Relaxed structures from a DFT study of SiH3(NMe2) adsorbed on hydroxylated monoclinic HfO2(-111), with 2.3 terminal OH, 2.3 bridging OH and 2.3 H2O per nm²

They can include metastable forms and reference structures, such as a clean host or a free molecule. Learned potentials proposed many of the starting structures, and made any amorphous part.

A slab (C2H33Hf36NO84Si), relaxed in r2SCAN+rVV10 with the first 54 atoms held:
157
Lattice="11.8704 0 0 -4.9449 11.0328 0 0 0 32" pbc="T T F"
H 5.781 0.335 5.001
H 0.175 4.016 5.002
H 6.436 7.677 5
H 2.74 1.61 5.149
H 3.403 8.965 5.148
O 3.085 2.509 5.249
H 2.27 3.106 5.204
H 9.008 5.277 5.155
O -2.521 6.178 5.25
H 8.532 6.772 5.204
O 3.746 9.864 5.249
H 2.93 10.46 5.204
O 6.57 0.337 5.549
O 7.226 7.679 5.548
O 0.965 4.016 5.55
H 7.351 2.435 5.778
H 1.745 6.111 5.779
H -3.86 9.795 5.774
O 7.866 3.129 6.224
O 2.26 6.805 6.224
O -3.345 10.486 6.223
O 10.631 0.476 6.784
O 5.026 4.154 6.785
O -0.58 7.831 6.784
O 4.208 0.469 6.934
O -1.397 4.146 6.936
O 4.867 7.824 6.936
Hf 9.511 2.274 7.338
Hf 3.906 5.952 7.338
Hf -1.699 9.63 7.337
Hf 3.778 2.548 7.42
Hf -1.828 6.225 7.42
Hf 4.438 9.903 7.42
O 8.237 0.675 7.487
O 2.632 4.353 7.487
O -2.974 8.031 7.483
Hf 6.253 0.118 7.598
O 1.75 1.951 7.561
Hf 0.649 3.796 7.598
O 8.016 5.628 7.565
Hf 6.913 7.473 7.598
O 2.41 9.307 7.561
Hf 0.501 0.396 7.899
Hf 6.766 4.074 7.9
Hf 1.161 7.751 7.899
O 5.815 2.093 8.199
O 0.21 5.771 8.199
O 6.476 9.449 8.198
O -0.583 2.231 8.48
O 5.682 5.909 8.48
O 0.077 9.586 8.479
O 8.479 3.11 8.806
O 2.873 6.789 8.806
O -2.731 10.466 8.805
O -1.867 6.527 9.45
O 3.749 2.86 9.458
O 4.4 10.204 9.464
O 6.628 0.177 9.84
O 1.006 3.834 9.844
O 7.28 7.516 9.836
O 0.202 0.3 10.025
O 6.47 3.959 10.03
O 0.864 7.655 10.017
Hf -0.145 5.67 10.349
Hf 5.467 1.991 10.355
Hf 6.122 9.352 10.36
O 4.195 0.417 10.547
O -1.4 4.089 10.62
Hf 6.003 5.965 10.611
O 4.864 7.765 10.587
Hf 0.392 9.661 10.603
Hf -0.28 2.3 10.673
O 9.634 1.677 10.804
Hf 8.517 3.473 10.828
O 4.049 5.349 10.829
Hf 2.905 7.163 10.8
O -1.555 9.051 10.836
Hf -2.707 10.858 10.802
Hf 2.779 3.774 11.026
Hf -2.818 7.469 11.021
Hf 8.403 0.099 11.052
O 1.754 1.822 11.393
O 8.052 5.471 11.388
O 2.43 9.167 11.381
O 7.224 1.933 11.62
O 1.624 5.615 11.551
O -3.976 9.309 11.56
O -1.096 6.604 11.912
O 4.483 2.845 11.956
O 5.188 10.27 11.955
O 6.043 6.356 12.607
O 0.465 10.152 12.6
O -0.321 2.571 12.714
O 3.24 7.213 12.91
O -2.373 10.918 12.927
O 8.886 3.511 12.987
O -3.175 7.381 13.144
O 8.104 0.037 13.198
O 2.435 3.7 13.165
Hf 1.455 1.711 13.516
Hf 7.753 5.372 13.491
Hf 2.144 9.065 13.483
O 6.448 3.837 13.681
O 0.891 7.517 13.706
Hf 7.578 1.991 13.816
Hf 1.99 5.66 13.769
Hf -3.607 9.328 13.787
O 0.248 0.116 13.937
O 0.005 5.129 13.943
Hf -1.131 6.955 13.921
O 6.279 8.747 13.894
Hf 4.464 3.25 13.953
Hf 5.161 10.527 14.014
Hf 4.989 7.175 14.067
Hf -0.615 10.878 14.086
O 5.649 1.472 14.151
Hf -1.269 3.602 14.299
O 4.034 5.309 14.446
O -1.556 9.021 14.43
O 3.235 1.644 14.621
O -2.378 5.417 14.563
O 3.862 8.948 14.591
O 9.64 1.56 14.781
O 0.552 2.726 15.115
O 6.628 6.28 15.189
O 0.996 9.878 15.167
H 8.076 3.14 15.404
H 7.152 6.981 15.624
H 1.65 10.456 15.602
H 1.061 3.346 15.654
O 1.719 5.583 15.835
O -3.878 8.911 15.819
O 7.581 0.905 15.854
H 5.493 4.611 16.033
H 0.444 6.52 16.146
O -0.367 7.12 16.078
H -0.008 8.023 16.078
O 5.226 3.684 16.179
H 6.659 9.776 16.235
O 5.743 10.174 16.154
H -3.07 8.893 16.339
H 6.803 1.129 16.376
Si 8.892 2.044 16.401
H 2.519 5.604 16.367
H 6.033 3.263 16.512
N 10.105 3.469 16.609
H 8.512 4.872 16.689
H 5.603 10.93 16.756
H 9.66 1.053 17.247
H -0.176 2.195 17.216
C 9.432 4.639 17.218
H -1.791 5.515 17.177
H 7.951 2.544 17.51
C -0.685 3.096 17.546
H 0.045 3.91 17.616
H 9.187 4.423 18.263
H -1.1 2.918 18.544

A slab (C2H33Hf36NO84Si), relaxed in r2SCAN+rVV10 with the first 54 atoms held:
157
Lattice="11.8704 0 0 -4.9449 11.0328 0 0 0 32" pbc="T T F"
H 5.781 0.335 5.001
H 0.175 4.016 5.002
H 6.436 7.677 5
H 2.74 1.61 5.149
H 3.403 8.965 5.148
O 3.085 2.509 5.249
H 2.27 3.106 5.204
H 9.008 5.277 5.155
O -2.521 6.178 5.25
H 8.532 6.772 5.204
O 3.746 9.864 5.249
H 2.93 10.46 5.204
O 6.57 0.337 5.549
O 7.226 7.679 5.548
O 0.965 4.016 5.55
H 7.351 2.435 5.778
H 1.745 6.111 5.779
H -3.86 9.795 5.774
O 7.866 3.129 6.224
O 2.26 6.805 6.224
O -3.345 10.486 6.223
O 10.631 0.476 6.784
O 5.026 4.154 6.785
O -0.58 7.831 6.784
O 4.208 0.469 6.934
O -1.397 4.146 6.936
O 4.867 7.824 6.936
Hf 9.511 2.274 7.338
Hf 3.906 5.952 7.338
Hf -1.699 9.63 7.337
Hf 3.778 2.548 7.42
Hf -1.828 6.225 7.42
Hf 4.438 9.903 7.42
O 8.237 0.675 7.487
O 2.632 4.353 7.487
O -2.974 8.031 7.483
Hf 6.253 0.118 7.598
O 1.75 1.951 7.561
Hf 0.649 3.796 7.598
O 8.016 5.628 7.565
Hf 6.913 7.473 7.598
O 2.41 9.307 7.561
Hf 0.501 0.396 7.899
Hf 6.766 4.074 7.9
Hf 1.161 7.751 7.899
O 5.815 2.093 8.199
O 0.21 5.771 8.199
O 6.476 9.449 8.198
O -0.583 2.231 8.48
O 5.682 5.909 8.48
O 0.077 9.586 8.479
O 8.479 3.11 8.806
O 2.873 6.789 8.806
O -2.731 10.466 8.805
O 3.74 2.853 9.458
O -1.864 6.522 9.457
O 4.399 10.205 9.457
O 6.62 0.17 9.839
O 1.01 3.843 9.842
O 7.282 7.511 9.838
O 0.204 0.297 10.026
O 6.472 3.967 10.022
O 0.862 7.645 10.021
Hf 5.462 1.999 10.358
Hf -0.138 5.668 10.356
Hf 6.122 9.35 10.356
O 4.201 0.418 10.588
O -1.399 4.088 10.6
Hf 6.001 5.966 10.615
O 4.869 7.768 10.604
Hf 0.395 9.648 10.61
Hf -0.272 2.305 10.659
O 9.648 1.684 10.829
Hf 8.52 3.484 10.821
O 4.04 5.364 10.807
Hf 2.904 7.163 10.807
O -1.561 9.033 10.82
Hf -2.703 10.846 10.798
Hf 8.392 0.101 11.033
Hf 2.784 3.786 11.037
Hf -2.814 7.448 11.031
O 1.765 1.817 11.384
O 8.038 5.471 11.398
O 2.439 9.161 11.38
O 7.239 1.948 11.586
O 1.626 5.614 11.574
O -3.977 9.292 11.561
O 4.511 2.936 11.931
O -1.102 6.558 11.946
O 5.173 10.282 11.933
O 6.02 6.299 12.628
O 0.427 10.03 12.604
O -0.26 2.67 12.692
O 3.242 7.221 12.935
O -2.382 10.905 12.915
O 8.864 3.557 12.997
O 2.429 3.688 13.196
O -3.173 7.353 13.166
O 3.092 11.026 13.174
Hf 1.476 1.696 13.499
Hf 7.75 5.378 13.521
Hf 2.141 9.062 13.502
O 0.873 7.511 13.696
Hf 7.601 1.958 13.798
Hf 2.007 5.667 13.801
Hf -3.62 9.318 13.764
O 0.237 0.123 13.86
O 5.606 1.415 13.855
O 6.515 3.809 13.902
O 6.264 8.757 13.868
Hf 4.472 3.223 13.96
Hf -1.121 6.932 13.96
Hf 5.127 10.571 13.963
O 0.038 5.103 14.091
Hf 4.998 7.175 14.09
Hf -0.617 10.873 14.061
Hf -1.271 3.516 14.273
O -1.587 8.998 14.435
O 9.623 1.593 14.504
O 4.057 5.276 14.459
O 3.225 1.622 14.616
O 3.88 8.98 14.627
O -2.385 5.365 14.654
O 0.476 2.552 15.193
O 6.663 6.365 15.193
O 1.011 9.986 15.177
H 7.177 7.106 15.575
H 1.522 10.707 15.601
H 1.026 3.16 15.699
O 7.165 1.504 15.819
O -3.946 8.943 15.811
O 1.861 5.952 15.851
H -0.1 8.22 16.041
H 0.58 6.803 16.131
O -0.32 7.276 16.09
O 5.851 10.495 16.142
H 11.221 0.327 16.222
H 5.884 2.498 16.184
O 5.112 3.146 16.163
H 6.629 9.848 16.158
H 5.512 4.014 16.305
H 7.711 4.037 16.277
H 7.905 1.48 16.43
H 2.671 5.927 16.363
H -3.151 8.939 16.354
N -1.581 3.68 16.844
H 9.64 1.661 16.902
Si 8.758 4.545 17.176
H -0.508 5.476 17.184
H 8.94 6.006 17.157
H -0.566 1.936 17.401
H 0.458 4.003 17.355
C 10.289 2.334 17.454
C -0.519 4.452 17.535
H 9.992 2.368 18.508
H 8.388 4.147 18.568
H -0.688 4.447 18.621

A slab (C2H33Hf36NO84Si), relaxed in r2SCAN+rVV10 with the first 54 atoms held:
157
Lattice="11.8704 0 0 -4.9449 11.0328 0 0 0 32" pbc="T T F"
H 5.781 0.335 5.001
H 0.175 4.016 5.002
H 6.436 7.677 5
H 2.74 1.61 5.149
H 3.403 8.965 5.148
O 3.085 2.509 5.249
H 2.27 3.106 5.204
H 9.008 5.277 5.155
O -2.521 6.178 5.25
H 8.532 6.772 5.204
O 3.746 9.864 5.249
H 2.93 10.46 5.204
O 6.57 0.337 5.549
O 7.226 7.679 5.548
O 0.965 4.016 5.55
H 7.351 2.435 5.778
H 1.745 6.111 5.779
H -3.86 9.795 5.774
O 7.866 3.129 6.224
O 2.26 6.805 6.224
O -3.345 10.486 6.223
O 10.631 0.476 6.784
O 5.026 4.154 6.785
O -0.58 7.831 6.784
O 4.208 0.469 6.934
O -1.397 4.146 6.936
O 4.867 7.824 6.936
Hf 9.511 2.274 7.338
Hf 3.906 5.952 7.338
Hf -1.699 9.63 7.337
Hf 3.778 2.548 7.42
Hf -1.828 6.225 7.42
Hf 4.438 9.903 7.42
O 8.237 0.675 7.487
O 2.632 4.353 7.487
O -2.974 8.031 7.483
Hf 6.253 0.118 7.598
O 1.75 1.951 7.561
Hf 0.649 3.796 7.598
O 8.016 5.628 7.565
Hf 6.913 7.473 7.598
O 2.41 9.307 7.561
Hf 0.501 0.396 7.899
Hf 6.766 4.074 7.9
Hf 1.161 7.751 7.899
O 5.815 2.093 8.199
O 0.21 5.771 8.199
O 6.476 9.449 8.198
O -0.583 2.231 8.48
O 5.682 5.909 8.48
O 0.077 9.586 8.479
O 8.479 3.11 8.806
O 2.873 6.789 8.806
O -2.731 10.466 8.805
O 3.737 2.847 9.46
O -1.866 6.524 9.46
O 4.398 10.199 9.459
O 6.618 0.16 9.838
O 1.014 3.839 9.84
O 7.278 7.517 9.84
O 0.205 0.291 10.021
O 6.47 3.972 10.022
O 0.865 7.647 10.021
Hf 5.461 1.994 10.359
Hf -0.142 5.672 10.361
Hf 6.123 9.348 10.359
O 4.205 0.413 10.607
Hf -0.264 2.291 10.617
O -1.397 4.092 10.61
Hf 6 5.972 10.629
O 4.867 7.768 10.611
Hf 0.395 9.646 10.615
O 9.646 1.683 10.809
Hf 8.509 3.487 10.808
O 4.042 5.36 10.816
Hf 2.907 7.16 10.813
O -1.566 9.038 10.81
Hf -2.701 10.838 10.81
Hf 8.393 0.103 11.034
Hf 2.787 3.777 11.04
Hf -2.817 7.456 11.04
O 1.772 1.802 11.397
O 8.037 5.484 11.395
O 2.431 9.157 11.396
O 7.232 1.941 11.568
O 1.63 5.616 11.575
O -3.98 9.291 11.577
O 4.513 2.925 11.94
O -1.088 6.61 11.94
O 5.178 10.284 11.939
O -0.251 2.63 12.631
O 6.014 6.317 12.646
O 0.407 9.99 12.629
O 8.835 3.537 12.939
O -2.379 10.892 12.943
O 3.235 7.222 12.958
O 8.034 0.006 13.174
O 2.429 3.669 13.187
O -3.169 7.352 13.19
Hf 1.481 1.697 13.526
Hf 7.748 5.373 13.523
Hf 2.137 9.057 13.518
Hf 7.593 1.965 13.796
Hf 1.996 5.636 13.808
Hf -3.616 9.316 13.807
O 0.24 0.136 13.876
O 5.608 1.407 13.898
O 6.503 3.81 13.868
O 0.004 5.086 13.887
O 0.903 7.491 13.882
O 6.266 8.764 13.923
Hf 4.469 3.22 13.972
Hf -1.131 6.896 13.974
Hf 5.131 10.588 13.966
Hf -1.269 3.499 14.094
Hf 4.992 7.179 14.133
Hf -0.614 10.853 14.096
O 9.636 1.62 14.486
O 4.037 5.281 14.472
O -1.572 8.973 14.487
O 3.221 1.619 14.637
O 9.494 5.298 14.634
O 3.874 9.018 14.619
O 0.389 2.662 15.198
O 6.697 6.309 15.187
O 1.047 10.018 15.197
H 0.905 3.376 15.616
H 7.2 7.013 15.632
H 1.561 10.732 15.616
O 7.265 1.683 15.846
O 1.651 5.337 15.843
O -3.938 9.057 15.858
H 5.971 2.618 16.189
O 5.157 3.216 16.157
H 0.372 6.271 16.172
O -0.432 6.893 16.162
H -0.056 7.781 16.245
H 6.624 9.988 16.199
O 5.812 10.587 16.163
H 11.106 0.45 16.269
H 5.501 4.115 16.254
H 8.065 1.684 16.38
H 2.41 5.381 16.445
H 4.756 7.359 16.426
H -3.139 9.064 16.392
H 2.397 8.064 16.804
Si 3.68 7.664 17.415
H 5.46 5.63 18.049
N 3.431 6.15 18.198
H 4.219 8.768 18.256
H 1.39 6.457 18.582
H 4.405 4.343 18.65
C 4.594 5.42 18.682
H 1.997 4.858 19.02
C 2.243 5.925 19.007
H 4.857 5.694 19.713
H 2.377 6.255 20.047
